Relaxed structures: Pm-3m Fe4N(111) on Fm-3m Pt(111)

1 cell of Fe4N(111) on 4 of Pt(111), with [1-10] along [10-1]; the film is strained by +3.9% and +3.9% in the plane and −4.2% along its normal. The learned potential PET-MAD placed the film on the substrate, for up to three pairs of terminations. DFT then relaxed up to 6 Å on each side of the interface, with the rest of the substrate held and the rest of the film rigid, and the same atoms of each slab alone.

The interface (24 Fe, 6 N and 24 Pt atoms), relaxed in r2SCAN+rVV10:
54
Lattice="5.5655 0 0 -2.7828 4.8199 0 0 0 38.4" pbc="T T F"
Pt 1.393 0.808 6.716
Pt 4.176 0.808 6.716
Pt 0.002 3.218 6.716
Pt 2.785 3.218 6.716
Pt 0.001 1.607 9.008
Pt 2.784 1.607 9.008
Pt -1.39 4.017 9.008
Pt 1.392 4.017 9.008
Pt 0 0 11.259
Pt 2.783 0 11.259
Pt -1.391 2.41 11.259
Pt 1.391 2.41 11.259
Pt 1.387 0.809 13.514
Pt 4.17 0.809 13.513
Pt -0.005 3.218 13.513
Pt 2.779 3.218 13.513
Pt -0.001 1.613 15.793
Pt 2.784 1.613 15.792
Pt -1.391 4.021 15.792
Pt 1.392 4.022 15.786
Pt 0.003 0.006 18.126
Pt 2.786 0.006 18.125
Pt -1.387 2.416 18.133
Pt 1.395 2.417 18.127
Fe -0.04 1.637 20.182
Fe 2.839 1.636 20.184
Fe -1.384 3.967 20.184
Fe 1.397 4.024 20.214
N 1.397 0.809 21.243
Fe 0.013 0.011 22.274
Fe 2.777 0.011 22.275
Fe -1.389 2.417 22.254
Fe 1.396 2.405 22.275
N 1.395 4.023 23.276
Fe 1.394 0.81 24.298
Fe 4.178 0.806 24.29
Fe 0.007 3.22 24.291
Fe 2.784 3.222 24.291
N -1.388 2.416 25.291
Fe 0.003 1.613 26.338
Fe 2.786 1.613 26.338
Fe -1.388 4.023 26.338
Fe 1.395 4.023 26.338
N 1.395 0.81 27.386
Fe 0.003 0.006 28.433
Fe 2.786 0.006 28.433
Fe -1.388 2.416 28.433
Fe 1.395 2.416 28.433
N 1.395 4.023 29.481
Fe 1.395 0.81 30.529
Fe 4.177 0.81 30.529
Fe 0.003 3.22 30.529
Fe 2.786 3.22 30.529
N -1.388 2.416 31.576

The strained slab of Pm-3m Fe4N(111) alone (24 Fe and 6 N atoms), relaxed in r2SCAN+rVV10:
30
Lattice="5.5655 0 0 -2.7828 4.8199 0 0 0 25.6" pbc="T T F"
Fe -0.167 1.592 7.273
Fe 2.915 1.663 7.259
Fe -1.472 3.863 7.276
Fe 1.397 4.006 7.345
N 1.398 0.796 8.07
Fe 0.039 0.013 9.244
Fe 2.776 0.005 9.225
Fe 1.404 2.388 9.22
Fe -1.386 2.403 9.276
N 1.409 4.017 10.244
Fe 1.409 0.807 11.287
Fe 4.194 0.792 11.282
Fe 0.03 3.222 11.283
Fe 2.79 3.224 11.283
N -1.375 2.413 12.276
Fe 0.017 1.609 13.324
Fe 2.8 1.609 13.324
Fe -1.375 4.019 13.324
Fe 1.408 4.019 13.324
N 1.408 0.806 14.371
Fe 0.017 0.002 15.419
Fe 2.8 0.002 15.419
Fe -1.375 2.413 15.419
Fe 1.408 2.413 15.419
N 1.408 4.019 16.466
Fe 1.408 0.806 17.514
Fe 4.191 0.806 17.514
Fe 0.017 3.216 17.514
Fe 2.8 3.216 17.514
N -1.375 2.413 18.561
